Relaxed point defects in Nd2MgZnSb2O2 (P-4m2)

Each is one defect in a periodic cell, named by the atoms that it adds and removes. Nearby atoms may have rearranged, and its site needn't be the most stable one. Unless it was free, the lattice is the bulk crystal's, which may come from another functional.

One interstitial Nd atom (Mg8Nd17O16Sb16Zn8, charge +2, atomic moments summing to 0.5 μB), loosely relaxed in r2SCAN:
65
Lattice="-8.4398 -8.4398 0 8.4398 -8.4398 0 0 -8.4398 9.6248" pbc="T T T"
O -4.244 -12.634 0.007
O 4.234 -12.642 0.008
O -6.323 -10.557 0.026
O 6.321 -10.56 0.024
O -2.12 -10.534 0.025
O 2.118 -10.536 0.024
O -0.001 -8.44 0.031
O -2.085 -6.331 0.005
O -0.002 -4.217 0.032
Nd -0.026 -14.763 0.386
Nd -4.226 -6.333 1.045
Nd 4.211 -6.334 1.034
Nd -0.004 -10.568 1.071
Nd -4.223 -10.547 1.126
Nd 4.216 -10.546 1.125
Nd -0.003 -6.329 1.124
Nd -0.004 -2.085 1.073
Sb -6.316 -12.653 3.037
Sb 6.33 -12.656 3.039
Sb -2.185 -12.644 3.037
Sb -2.113 -8.438 3.043
Sb 2.128 -8.443 3.041
Sb -2.224 -16.91 3.059
Sb 2.247 -16.923 3.068
Sb 2.215 -12.628 3.054
Nd 0.03 -14.815 3.3
Mg -6.328 -14.765 4.817
Mg 6.341 -14.766 4.829
Mg 6.316 -10.577 4.847
Mg -2.12 -10.533 4.83
Mg 2.128 -10.523 4.845
Zn 0.009 -8.43 4.793
Zn 0.008 -4.235 4.792
Zn -4.298 -16.885 4.919
Zn -4.282 -12.652 4.877
Zn 4.302 -12.638 4.881
Zn 0.008 -12.442 4.899
Mg -6.314 -10.586 4.857
Zn -4.127 -8.457 4.913
Zn 0.001 -17.107 4.951
Mg -2.416 -14.764 4.959
Mg 2.438 -14.762 4.962
Sb 0.004 -14.768 6.51
Sb -4.211 -10.566 6.645
Sb -0.001 -10.528 6.647
Sb 0.012 -6.333 6.613
Sb -0.001 -19.037 6.661
Sb 4.219 -10.549 6.651
Sb -4.319 -14.76 6.752
Sb 4.326 -14.762 6.754
Nd -2.201 -20.996 8.448
Nd 6.245 -16.983 8.441
Nd 2.195 -21.006 8.461
Nd -6.25 -16.971 8.454
Nd -2.098 -16.883 8.562
Nd 2.098 -16.889 8.556
Nd -2.099 -12.654 8.567
Nd 2.099 -12.648 8.562
O -0.007 -20.981 9.427
O 6.22 -14.772 9.438
O -0.006 -8.554 9.428
O -6.24 -14.771 9.475
O -4.207 -16.898 9.621
O 4.198 -16.907 9.619
O 2.092 -14.771 9.623

One interstitial Mg atom (Mg9Nd16O16Sb16Zn8, charge +2), loosely relaxed in r2SCAN:
65
Lattice="-8.4398 -8.4398 0 8.4398 -8.4398 0 0 -8.4398 9.6248" pbc="T T T"
O -4.22 -12.644 0.004
O 4.22 -12.644 0.01
O -6.311 -10.551 0.005
O -2.123 -10.553 0.008
O 2.129 -10.549 0.004
O 6.316 -10.547 0.006
O -4.22 -8.456 0.011
O 4.22 -8.457 0.003
Nd 0.001 -14.771 0.681
Nd -4.221 -10.552 1.097
Nd 0 -10.56 1.053
Nd 4.219 -10.55 1.098
Nd -4.223 -6.329 1.056
Nd -0.001 -6.33 1.082
Nd 4.221 -6.331 1.052
Nd -0.001 -2.102 1.053
Sb -6.313 -12.64 2.996
Sb 6.326 -12.64 2.998
Sb -2.113 -8.46 2.997
Sb 2.124 -8.463 2.996
Sb -2.031 -16.794 3.072
Sb 2.033 -16.803 3.07
Sb -2.03 -12.749 3.066
Sb 2.031 -12.741 3.068
Mg -0.002 -14.773 3.653
Mg -2.084 -18.993 4.796
Mg 2.086 -18.999 4.804
Zn -4.265 -12.666 4.805
Zn 4.269 -12.662 4.79
Mg -2.083 -10.55 4.794
Mg 2.085 -10.544 4.803
Zn -4.169 -8.439 4.794
Zn 0.005 -8.432 4.782
Zn 4.172 -8.435 4.808
Mg -2.092 -6.33 4.769
Mg 2.092 -6.331 4.764
Zn 0.007 -4.23 4.781
Zn 0.01 -17.02 5.032
Mg -2.34 -14.77 5.032
Mg 2.339 -14.77 5.022
Zn 0.009 -12.523 5.032
Sb 0 -14.771 6.64
Sb -4.216 -10.553 6.563
Sb 4.223 -10.549 6.561
Sb -0.001 -6.332 6.567
Sb -0.002 -19.048 6.658
Sb -4.346 -14.77 6.7
Sb 4.349 -14.769 6.696
Sb 0 -10.491 6.662
Nd -2.155 -21.051 8.462
Nd 2.161 -21.048 8.465
Nd -6.279 -16.932 8.465
Nd -2.118 -16.892 8.545
Nd 2.122 -16.889 8.541
Nd 6.286 -16.928 8.46
Nd -2.118 -12.65 8.546
Nd 2.122 -12.651 8.543
O 0 -21.043 9.497
O -6.269 -14.77 9.526
O 6.283 -14.77 9.511
O 0 -8.498 9.497
O 0 -16.884 9.616
O -2.106 -14.771 9.613
O 2.116 -14.771 9.608
O 0.001 -12.657 9.615

One interstitial Mg atom (Mg9Nd16O16Sb16Zn8, charge +1, atomic moments summing to 0.4 μB), relaxed in r2SCAN:
65
Lattice="-8.4398 -8.4398 0 8.4398 -8.4398 0 0 -8.4398 9.6248" pbc="T T T"
O -4.228 -12.641 0.013
O 4.225 -12.642 0.012
O -6.313 -10.554 0.015
O 6.318 -10.555 0.014
O -2.122 -10.546 0.013
O 2.128 -10.546 0.015
O -4.215 -8.458 0.011
O 4.212 -8.46 0.012
Nd 0.001 -14.77 0.648
Nd -0.003 -10.56 1.061
Nd 4.216 -10.552 1.117
Nd -4.224 -10.548 1.117
Nd -4.229 -6.331 1.054
Nd -0.005 -6.331 1.085
Nd 4.223 -6.331 1.057
Nd -0.003 -2.101 1.063
Sb -6.317 -12.648 3.007
Sb 6.324 -12.648 3.007
Sb -2.116 -8.455 3.005
Sb 2.122 -8.453 3.006
Sb -2.084 -16.828 3.076
Sb 2.096 -16.826 3.082
Sb -2.082 -12.712 3.071
Sb 2.096 -12.712 3.081
Mg 0.004 -14.772 3.573
Zn -4.249 -12.636 4.8
Zn 4.262 -12.638 4.818
Mg -6.325 -10.558 4.815
Mg 6.326 -10.555 4.813
Mg -2.112 -10.547 4.811
Mg 2.115 -10.543 4.816
Zn -4.177 -8.464 4.815
Zn 4.189 -8.466 4.803
Zn 0.006 -8.427 4.78
Mg -2.096 -6.332 4.781
Mg 2.104 -6.331 4.778
Zn 0.007 -4.234 4.778
Zn 0.007 -17.042 4.954
Mg -2.346 -14.77 4.98
Mg 2.344 -14.77 4.991
Zn 0.008 -12.5 4.953
Sb 0 -19.045 6.645
Sb -0.002 -14.77 6.583
Sb -4.219 -10.558 6.621
Sb 0 -10.499 6.647
Sb 4.22 -10.543 6.623
Sb 0.005 -6.331 6.577
Sb -4.327 -14.77 6.695
Sb 4.332 -14.771 6.698
Nd -2.16 -21.046 8.47
Nd 2.164 -21.044 8.467
Nd -6.277 -16.937 8.467
Nd -2.116 -16.89 8.542
Nd 2.119 -16.89 8.543
Nd 6.281 -16.935 8.47
Nd -2.116 -12.651 8.542
Nd 2.12 -12.651 8.544
O -0.001 -21.019 9.493
O -6.248 -14.77 9.508
O 6.258 -14.771 9.503
O -0.001 -8.521 9.494
O -0.001 -16.883 9.62
O -2.102 -14.77 9.613
O 2.109 -14.771 9.612
O -0.001 -12.657 9.62

One interstitial Zn atom (Mg8Nd16O16Sb16Zn9, charge +2), loosely relaxed in r2SCAN:
65
Lattice="-8.4398 -8.4398 0 8.4398 -8.4398 0 0 -8.4398 9.6248" pbc="T T T"
O 4.211 -12.653 0.001
O 2.116 -10.557 0.005
O 6.326 -10.54 0.005
O -4.216 -8.454 -0.001
Nd -0.001 -14.773 0.782
Nd 4.22 -6.329 1.05
Nd -4.22 -10.551 1.089
Nd -0.011 -10.556 1.053
Nd 4.218 -10.55 1.054
Nd -4.222 -6.337 1.053
Nd -0.001 -6.332 1.074
Nd 0.008 -2.101 1.051
Sb 1.914 -12.8 3.048
Sb -6.354 -12.663 2.996
Sb 6.259 -12.589 2.99
Sb 2.184 -8.503 2.996
Sb -2.069 -8.432 3.004
Sb 2.165 -16.831 3.084
Sb -1.888 -16.737 3.061
Sb -2.193 -12.703 3.066
Zn 0.019 -14.799 3.736
Mg -2.059 -18.951 4.81
Zn -4.296 -12.655 4.85
Zn 4.23 -12.666 4.796
Mg -6.315 -10.576 4.804
Mg 2.062 -10.593 4.801
Mg -2.135 -10.53 4.797
Zn -4.138 -8.433 4.834
Zn 0.019 -8.439 4.791
Zn 4.212 -8.424 4.803
Mg 2.096 -6.354 4.76
Mg -2.09 -6.296 4.76
Zn -0.01 -4.225 4.765
Zn 0.109 -16.999 5.032
Mg 2.309 -14.797 5.019
Mg -2.303 -14.727 5.004
Zn -0.113 -12.554 4.959
Sb 4.22 -10.544 6.541
Sb -4.222 -10.542 6.615
Sb -0.018 -10.523 6.635
Sb 0.004 -6.329 6.568
Sb 0.016 -19.057 6.652
Sb -4.327 -14.79 6.684
Sb 0.001 -14.766 6.66
Sb 4.339 -14.746 6.682
Nd -2.145 -21.067 8.476
Nd 2.136 -21.075 8.473
Nd -6.288 -16.917 8.472
Nd -2.113 -16.886 8.536
Nd 2.126 -16.893 8.538
Nd 6.311 -16.91 8.466
Nd 2.118 -12.653 8.534
Nd -2.117 -12.649 8.54
O -0.01 -21.058 9.529
O -6.283 -14.778 9.546
O 6.295 -14.774 9.532
O 0.011 -8.487 9.514
O -4.224 -21.087 9.617
O -6.312 -18.987 9.62
O -2.12 -18.989 9.62
O 0.004 -16.882 9.608
O 4.23 -16.891 9.623
O -2.102 -14.773 9.612
O 2.113 -14.772 9.602
O -0.002 -12.659 9.615

One interstitial Zn atom (Mg8Nd16O16Sb16Zn9, charge +1, atomic moments summing to 0.5 μB), loosely relaxed in r2SCAN:
65
Lattice="-8.4398 -8.4398 0 8.4398 -8.4398 0 0 -8.4398 9.6248" pbc="T T T"
O -4.226 -12.649 0.001
O 4.221 -12.649 0.004
O -6.321 -10.55 0.005
O 2.12 -10.55 0.008
O 6.326 -10.551 0.008
O -2.115 -10.549 0.006
O -4.217 -8.453 0.003
O 4.218 -8.453 0.007
Nd -0.002 -14.77 0.815
Nd -0.004 -10.554 1.067
Nd 4.215 -10.553 1.094
Nd -4.225 -10.549 1.093
Nd -4.224 -6.332 1.056
Nd -0.005 -6.332 1.079
Nd 4.217 -6.331 1.061
Nd -0.003 -2.106 1.067
Sb -6.318 -12.651 3.008
Sb 2.109 -12.688 3.047
Sb 6.324 -12.643 3.002
Sb 2.127 -8.455 3.005
Sb -2.108 -8.448 3.008
Sb -2.078 -16.841 3.064
Sb 2.116 -16.843 3.071
Sb -2.13 -12.686 3.05
Zn -0.002 -14.806 3.678
Mg -2.103 -18.996 4.817
Zn -4.255 -12.645 4.831
Zn 4.258 -12.637 4.806
Mg -6.321 -10.562 4.818
Mg -2.121 -10.542 4.81
Mg 2.114 -10.547 4.813
Zn 4.2 -8.453 4.807
Zn -4.176 -8.446 4.825
Zn 0.006 -8.434 4.792
Mg -2.096 -6.323 4.781
Mg 2.103 -6.335 4.783
Zn 0.007 -4.233 4.778
Zn 0.023 -17.028 4.938
Mg -2.303 -14.756 4.946
Mg 2.302 -14.757 4.944
Zn -0.007 -12.526 4.866
Sb 0.004 -19.052 6.642
Sb 0.002 -14.765 6.599
Sb -4.219 -10.546 6.621
Sb -0.003 -10.519 6.627
Sb 4.224 -10.542 6.61
Sb 0.004 -6.331 6.584
Sb -4.307 -14.776 6.68
Sb 4.309 -14.765 6.672
Nd -2.139 -21.071 8.49
Nd 2.139 -21.071 8.49
Nd -6.299 -16.913 8.485
Nd -2.116 -16.893 8.532
Nd 2.122 -16.891 8.535
Nd 6.303 -16.911 8.489
Nd 2.119 -12.651 8.533
Nd -2.116 -12.649 8.535
O -0.003 -21.051 9.546
O 6.286 -14.772 9.543
O 0 -8.491 9.538
O 0 -16.882 9.61
O -6.281 -14.774 9.553
O -2.098 -14.773 9.606
O 2.109 -14.771 9.602
O 0 -12.66 9.615

O in place of one Sb atom (Mg8Nd16O17Sb15Zn8, charge +1), loosely relaxed in r2SCAN:
64
Lattice="-8.4398 -8.4398 0 8.4398 -8.4398 0 0 -8.4398 9.6248" pbc="T T T"
O -4.222 -12.653 0.041
O 0 -12.648 0.025
O 4.225 -12.648 0.036
O -6.327 -10.543 0.049
O 6.334 -10.545 0.047
O -4.215 -8.455 0.03
O 4.22 -8.451 0.037
O -6.317 -6.334 0.002
O 6.324 -6.334 0.008
O 0.001 -4.232 0.01
O 0 -0.016 0.017
O -2.105 -10.557 0.05
O 2.111 -10.557 0.054
Nd -0.001 -14.774 1.097
Nd -0.004 -10.551 1.136
Nd -4.209 -6.334 1.102
Nd -0.002 -6.331 1.132
Nd 4.207 -6.334 1.105
Nd -0.001 -2.105 1.138
Nd -4.222 -10.546 1.163
Nd 4.22 -10.549 1.163
Sb -2.172 -16.876 2.993
Sb 2.172 -16.868 2.989
Sb -2.18 -12.674 2.996
Sb 2.177 -12.683 2.992
Sb -6.318 -12.664 3.08
Sb 6.331 -12.665 3.073
Sb -2.118 -8.433 3.071
Sb 2.122 -8.436 3.076
Zn 0.001 -12.623 4.519
Zn 0.001 -16.841 4.58
Zn 0.005 -21.081 4.823
Mg -2.123 -18.958 4.826
Mg 2.123 -18.95 4.818
Zn 4.179 -16.86 4.844
Zn 4.199 -12.669 4.845
Mg -2.144 -10.572 4.835
Mg 2.142 -10.582 4.826
Zn 0.002 -8.469 4.801
Zn -4.176 -16.869 4.852
Mg -6.262 -14.773 4.885
Mg -1.871 -14.767 4.874
Mg 1.865 -14.768 4.878
Mg 6.265 -14.773 4.883
Zn -4.189 -12.662 4.861
O -0.002 -14.881 5.307
Sb 0.005 -18.796 6.59
Sb -4.025 -14.764 6.632
Sb 4.026 -14.764 6.627
Sb 0.004 -10.784 6.586
Sb 4.226 -10.552 6.644
Sb -4.23 -10.54 6.647
Sb 0.001 -6.351 6.625
Nd -2.117 -21.091 8.573
Nd 2.12 -21.09 8.573
Nd -6.319 -16.891 8.566
Nd -2.129 -16.932 8.59
Nd 2.139 -16.932 8.594
Nd 6.322 -16.892 8.567
Nd -2.128 -12.612 8.592
Nd 2.134 -12.609 8.598
O 0.003 -16.868 9.624
O -2.068 -14.772 9.591
O 2.074 -14.771 9.599

O in place of one Nd atom (Mg8Nd15O17Sb16Zn8, charge -3), relaxed in r2SCAN:
64
Lattice="-8.4398 -8.4398 0 8.4398 -8.4398 0 0 -8.4398 9.6248" pbc="T T T"
O -2.081 -10.538 0.036
O 2.09 -10.535 0.038
O -0.003 -4.266 0.04
O 4.2 -4.239 0.047
O 4.237 -12.674 0.052
O 0.009 -12.457 0.092
O -4.189 -8.499 0.08
O 4.17 -8.479 0.066
O -0.002 -8.395 0.094
O -2.091 -6.318 0.064
O 2.091 -6.315 0.069
O 0.012 -0.335 0.126
O -6.309 -10.686 0.157
O 6.317 -10.683 0.153
Nd -4.165 -10.62 1.123
Nd 4.161 -10.604 1.118
Nd -4.27 -6.332 1.105
Nd 4.26 -6.324 1.114
Nd 0.001 -10.531 1.187
Nd -0.003 -6.323 1.167
Nd 0.003 -2.232 1.259
Sb -2.202 -16.892 3.016
Sb 2.207 -16.894 3.02
Sb -2.185 -12.651 3.017
Sb 2.205 -12.643 3.023
Sb -2.249 -8.469 3.008
Sb 2.248 -8.472 3.004
Sb -6.461 -12.747 3.311
Sb 6.474 -12.743 3.307
Zn 0.001 -8.617 4.381
Zn 0.004 -16.748 4.59
Zn 0.009 -12.622 4.622
Mg -2.145 -14.756 4.77
Mg 2.147 -14.753 4.771
Mg -2.133 -18.918 4.905
Mg 2.136 -18.921 4.905
Zn -4.164 -16.911 4.947
Zn -4.212 -12.664 4.89
Zn 4.232 -12.663 4.892
Mg -2.21 -10.573 4.856
Mg 2.214 -10.568 4.856
Zn 4.17 -16.911 4.954
Mg -2.095 -6.504 4.958
Mg 2.102 -6.507 4.959
Zn 0.003 -20.881 5.207
Sb 0 -14.604 6.521
Sb 0.002 -10.437 6.532
Sb 0.003 -18.557 6.623
Sb -4.182 -14.781 6.665
Sb 4.188 -14.776 6.666
Sb -4.232 -10.581 6.742
Sb 4.227 -10.571 6.743
Sb 0.004 -7.093 6.689
O -0.001 -21.78 6.974
Nd -1.903 -21.209 8.613
Nd 1.916 -21.204 8.599
Nd -2.116 -16.888 8.619
Nd 2.119 -16.885 8.609
Nd -2.13 -12.67 8.59
Nd 2.135 -12.674 8.589
Nd -6.405 -16.923 8.777
Nd 6.417 -16.914 8.815
O -6.145 -14.796 9.524
O 6.154 -14.791 9.551

O in place of one Nd atom (Mg8Nd15O17Sb16Zn8, charge -5), relaxed in r2SCAN:
64
Lattice="-8.4398 -8.4398 0 8.4398 -8.4398 0 0 -8.4398 9.6248" pbc="T T T"
O 2.131 -10.569 -0.001
O 4.208 -8.465 0.004
O -2.1 -6.359 0.037
O 2.105 -6.355 0.034
O 0.004 -4.267 0.001
O -0.002 -8.512 0.136
Nd -4.275 -10.577 1.001
Nd 4.27 -10.579 0.999
Nd -0.002 -2.118 1.033
Nd -0.002 -10.624 1.093
Nd 0.001 -6.36 1.093
Nd -4.234 -6.335 1.055
Nd 4.226 -6.339 1.066
Sb -2.483 -12.507 2.845
Sb -2.07 -16.886 2.931
Sb 2.087 -16.899 2.947
Sb 2.496 -12.51 2.855
Sb -6.308 -12.691 3.044
Sb 2.065 -8.405 3.044
Sb 6.318 -12.69 3.056
Sb -2.066 -8.39 3.05
Zn 0.005 -12.284 3.875
O 0.001 -14.14 4.117
Mg -1.745 -14.64 4.622
Mg 1.747 -14.638 4.628
Zn -4.302 -8.403 4.679
Zn 4.313 -8.401 4.65
Zn 0.003 -16.912 4.818
Mg -2.193 -10.552 4.757
Mg -6.301 -10.525 4.765
Mg 2.194 -10.549 4.755
Mg 6.31 -10.511 4.763
Zn 0.008 -4.271 4.77
Mg -6.288 -14.786 4.88
Mg 6.294 -14.781 4.889
Zn -4.196 -12.647 4.924
Zn 4.218 -12.636 4.938
Zn 0.003 -8.5 4.879
Sb 0.002 -10.814 6.391
Sb 0.002 -19.073 6.537
Sb -4.034 -14.817 6.495
Sb 4.048 -14.807 6.507
Sb -4.244 -10.49 6.633
Sb 4.24 -10.465 6.623
Sb 0.005 -6.37 6.641
Sb 0.002 -15.089 6.91
Nd -6.378 -16.829 8.544
Nd 6.376 -16.831 8.547
Nd -2.066 -12.731 8.46
Nd 2.076 -12.724 8.453
Nd -2.06 -21.178 8.564
Nd 2.062 -21.167 8.558
Nd -2.077 -16.924 8.567
Nd 2.083 -16.922 8.564
O -6.089 -14.78 9.434
O 6.093 -14.787 9.45
O -0.002 -8.705 9.396
O 0.001 -20.924 9.475
O -4.15 -12.673 9.522
O 4.147 -12.676 9.528
O -2.125 -19.014 9.615
O -4.214 -16.903 9.619
O -2.079 -10.627 9.555
O 2.089 -10.616 9.552

O in place of one Mg atom (Mg7Nd16O17Sb16Zn8, charge +2), loosely relaxed in r2SCAN:
64
Lattice="-8.4398 -8.4398 0 8.4398 -8.4398 0 0 -8.4398 9.6248" pbc="T T T"
O 0.009 -12.651 0.018
O 4.213 -12.647 0.028
O -2.11 -10.549 0.006
O 6.331 -10.548 0.004
O -4.226 -8.452 0.026
O -8.433 -8.448 0.014
O 2.117 -6.331 0.002
O 2.112 -10.579 0.063
O -6.327 -10.524 0.058
Nd -0.015 -14.771 1.062
Nd -4.201 -10.57 1.093
Nd -0.022 -10.528 1.085
Nd 4.24 -10.526 1.09
Nd -4.208 -6.33 1.063
Nd -0.01 -6.33 1.07
Nd 4.226 -6.33 1.083
Nd -0.021 -2.128 1.085
Sb -2.113 -16.899 2.998
Sb 6.343 -12.651 2.985
Sb -2.116 -12.638 2.994
Sb -2.095 -8.451 2.985
Sb -6.33 -12.567 3.063
Sb 2.113 -8.532 3.065
Sb 2.1 -16.519 3.31
Sb 2.099 -13.018 3.307
Mg -2.01 -14.768 4.74
Mg 6.225 -14.77 4.731
Zn -0.095 -16.979 4.821
Zn -4.191 -16.896 4.808
Mg -6.332 -14.769 4.831
O 2.089 -14.768 4.848
Zn -4.193 -12.641 4.808
Zn -0.097 -12.559 4.813
Zn 4.308 -12.568 4.783
Zn 8.417 -12.649 4.805
Mg 6.329 -10.557 4.807
Mg -2.112 -10.543 4.806
Zn -4.131 -8.532 4.78
Zn -0.02 -8.45 4.808
Mg 2.104 -18.901 4.909
Mg 2.103 -10.637 4.907
Sb 0.42 -14.769 6.299
Sb 3.776 -14.774 6.269
Sb -0.032 -19.002 6.643
Sb -4.117 -14.77 6.574
Sb -4.191 -10.548 6.635
Sb -0.032 -10.54 6.642
Sb 4.243 -10.55 6.635
Sb -0.117 -6.33 6.567
Nd -2.086 -21.062 8.535
Nd 2.113 -21.088 8.533
Nd -6.328 -16.891 8.534
Nd -2.134 -16.909 8.53
Nd 2.11 -16.903 8.549
Nd 6.351 -16.913 8.536
Nd -2.135 -12.629 8.531
Nd 2.112 -12.641 8.548
O -0.012 -16.87 9.598
O 4.227 -16.869 9.599
O -6.326 -14.769 9.613
O -2.082 -14.769 9.552
O 6.305 -14.768 9.554
O -0.011 -12.667 9.598
O 4.228 -12.668 9.601

O in place of one Mg atom (Mg7Nd16O17Sb16Zn8, charge -2), relaxed in r2SCAN:
64
Lattice="-8.4398 -8.4398 0 8.4398 -8.4398 0 0 -8.4398 9.6248" pbc="T T T"
O -2.06 -14.769 0.01
O -2.055 -10.57 0.004
O -2.054 -2.089 0.003
O 0.027 -8.447 0.123
O -2.054 -6.33 0.083
O 2.114 -6.33 0.1
O 0.028 -4.213 0.122
Nd 0.061 -14.77 1.092
Nd 0.041 -10.576 1.12
Nd 4.237 -10.556 1.071
Nd -4.203 -10.544 1.07
Nd -4.208 -6.33 1.085
Nd 4.249 -6.33 1.098
Nd 0.041 -2.084 1.12
Nd 0.015 -6.33 1.218
Sb 2.282 -16.805 2.921
Sb 2.283 -12.732 2.924
Sb -2.196 -16.88 2.968
Sb -2.198 -12.658 2.967
Sb -6.284 -12.664 3.068
Sb 6.325 -12.67 3.074
Sb -2.111 -8.426 3.075
Sb 2.159 -8.436 3.068
Zn 0.133 -16.734 4.369
Zn 0.131 -12.8 4.37
Mg 2.176 -10.655 4.743
Mg -6.265 -10.444 4.74
Zn 0.019 -21.026 4.816
Mg -2.134 -18.952 4.809
Mg -2.049 -14.769 4.841
Mg -2.133 -10.585 4.807
Zn 0.021 -8.512 4.815
Zn -4.205 -16.884 4.882
Zn 4.128 -16.749 4.874
Mg -6.297 -14.769 4.857
Mg 6.285 -14.769 4.911
Zn 4.129 -12.788 4.874
Zn -4.207 -12.656 4.881
O -0.108 -14.769 5.022
Sb 0.037 -18.79 6.494
Sb 0.038 -10.749 6.492
Sb -4.157 -14.768 6.641
Sb 4.226 -10.563 6.633
Sb -4.215 -10.533 6.63
Sb 0.029 -6.329 6.625
Sb 4.128 -14.77 6.655
Sb 0.039 -14.769 7.096
Nd -2.095 -21.116 8.53
Nd 2.142 -21.084 8.513
Nd -6.297 -16.895 8.515
Nd 2.109 -16.853 8.545
Nd 6.346 -16.863 8.53
Nd 2.111 -12.686 8.544
Nd -2.036 -16.874 8.568
Nd -2.037 -12.665 8.57
O -4.189 -21.108 9.623
O 0.032 -21.102 9.612
O 2.12 -18.993 9.609
O -8.408 -16.878 9.613
O -4.196 -16.882 9.595
O 4.251 -16.872 9.623
O -6.303 -14.769 9.573
O -4.197 -12.658 9.596
O 2.12 -10.547 9.609

O in place of one Mg atom (Mg7Nd16O17Sb16Zn8, charge -4), relaxed in r2SCAN:
64
Lattice="-8.4398 -8.4398 0 8.4398 -8.4398 0 0 -8.4398 9.6248" pbc="T T T"
O -2.087 -10.597 0.034
O 2.092 -10.591 0.043
O -6.312 -6.374 0.032
O 0.002 -0.067 0.018
O -2.097 -14.812 0.079
O -0.005 -8.493 0.135
O -2.081 -6.367 0.055
O 2.103 -6.359 0.115
O 0.004 -4.25 0.093
O 0.005 -12.733 0.151
Nd -4.242 -10.571 1.042
Nd 0.002 -10.598 1.148
Nd 4.239 -10.582 1.063
Nd -4.207 -6.373 1.111
Nd 4.216 -6.377 1.132
Nd -0.01 -2.13 1.138
Nd -0.007 -6.355 1.169
Nd 0.002 -14.842 1.266
Sb -2.241 -17.015 2.901
Sb 2.239 -16.952 2.946
Sb 2.498 -12.633 2.997
Sb -2.54 -12.517 2.988
Sb -6.331 -12.671 3.146
Sb -2.073 -8.424 3.096
Sb 2.058 -8.448 3.084
Sb 6.334 -12.69 3.151
O -0.178 -14.405 3.548
Zn 0.006 -12.452 3.948
Zn 1.237 -15.263 4.624
Mg -1.743 -14.854 4.638
Zn 4.274 -8.443 4.748
Zn 4.153 -16.795 4.833
Mg 2.186 -10.612 4.81
Zn 0.003 -21.164 4.9
Mg -1.991 -18.894 4.872
Mg 1.972 -18.877 4.879
Mg -6.299 -14.815 4.912
Mg -2.205 -10.55 4.858
Zn 0.004 -8.526 4.905
Mg 6.314 -14.807 4.95
Zn 4.227 -12.709 5.046
Zn -4.275 -12.639 5.041
Sb 0.001 -10.788 6.48
Sb -4.085 -14.831 6.582
Sb 4.155 -14.818 6.683
Sb -4.29 -10.483 6.692
Sb 4.247 -10.497 6.666
Sb 0.031 -6.432 6.713
Sb -0.007 -19.161 6.765
Sb 0.058 -14.887 6.877
Nd -2.035 -16.916 8.539
Nd -2.051 -12.73 8.516
Nd 2.068 -12.743 8.524
Nd -2.079 -21.171 8.594
Nd 2.085 -21.149 8.596
Nd -6.333 -16.898 8.558
Nd 2.054 -16.893 8.557
Nd 6.333 -16.888 8.572
O -4.197 -16.893 9.604
O 4.199 -16.895 9.62
O -4.182 -12.716 9.574
O 4.193 -12.706 9.596
O -2.066 -10.612 9.595
O 2.076 -10.587 9.611

O in place of one Zn atom (Mg8Nd16O17Sb16Zn7, charge -2), loosely relaxed in r2SCAN:
64
Lattice="-8.4398 -8.4398 0 8.4398 -8.4398 0 0 -8.4398 9.6248" pbc="T T T"
O -4.172 -12.686 0.024
O -0.001 -12.707 0.031
O 4.176 -12.689 0.03
O -2.091 -10.581 0.039
O 2.097 -10.582 0.043
O 0 -8.454 0.104
O -2.139 -6.33 0.053
O 2.148 -6.333 0.053
Nd 0 -2.133 1.013
Nd -0.002 -14.835 1.088
Nd -4.219 -10.552 1.087
Nd -0.004 -10.602 1.143
Nd 4.219 -10.556 1.092
Nd -4.245 -6.378 1.101
Nd 4.243 -6.37 1.112
Nd -0.005 -6.296 1.097
Sb -2.192 -16.984 2.78
Sb 2.194 -16.982 2.769
Sb 6.382 -12.659 3.047
Sb -2.124 -8.458 3.004
Sb 2.124 -8.455 3.009
Sb -6.374 -12.655 3.062
Sb -1.972 -12.728 3.158
Sb 1.964 -12.724 3.156
Mg -1.769 -15.089 4.69
Mg 1.773 -15.092 4.678
Zn -4.178 -12.701 4.734
Zn 4.18 -12.705 4.717
Zn -4.296 -8.485 4.693
Zn 4.303 -8.487 4.698
Zn 0.001 -8.403 4.705
Mg -1.922 -18.849 4.782
Mg 1.92 -18.835 4.781
Mg -6.292 -14.791 4.825
Mg 6.287 -14.791 4.814
Mg -2.119 -10.53 4.846
Mg 2.115 -10.529 4.849
Zn 0.003 -21.061 4.919
O 0.005 -15.637 5.225
Zn 0 -12.554 5.156
Sb -4.081 -14.841 6.495
Sb 4.074 -14.842 6.484
Sb -4.285 -10.594 6.543
Sb 4.283 -10.607 6.538
Sb -0.001 -10.345 6.639
Sb -0.004 -6.346 6.582
Sb 0.005 -18.961 6.734
Sb -0.002 -14.569 6.974
Nd -2.072 -21.099 8.521
Nd 2.074 -21.094 8.525
Nd -6.297 -16.893 8.498
Nd 6.296 -16.888 8.496
Nd -2.202 -12.68 8.511
Nd 2.206 -12.691 8.509
Nd -2.067 -16.888 8.559
Nd 2.078 -16.889 8.566
O -0.003 -12.7 9.498
O -4.186 -16.902 9.56
O 4.187 -16.899 9.569
O -6.326 -14.785 9.583
O 6.33 -14.787 9.589
O -2.136 -10.577 9.562
O 2.143 -10.59 9.556
O -0.004 -8.464 9.571
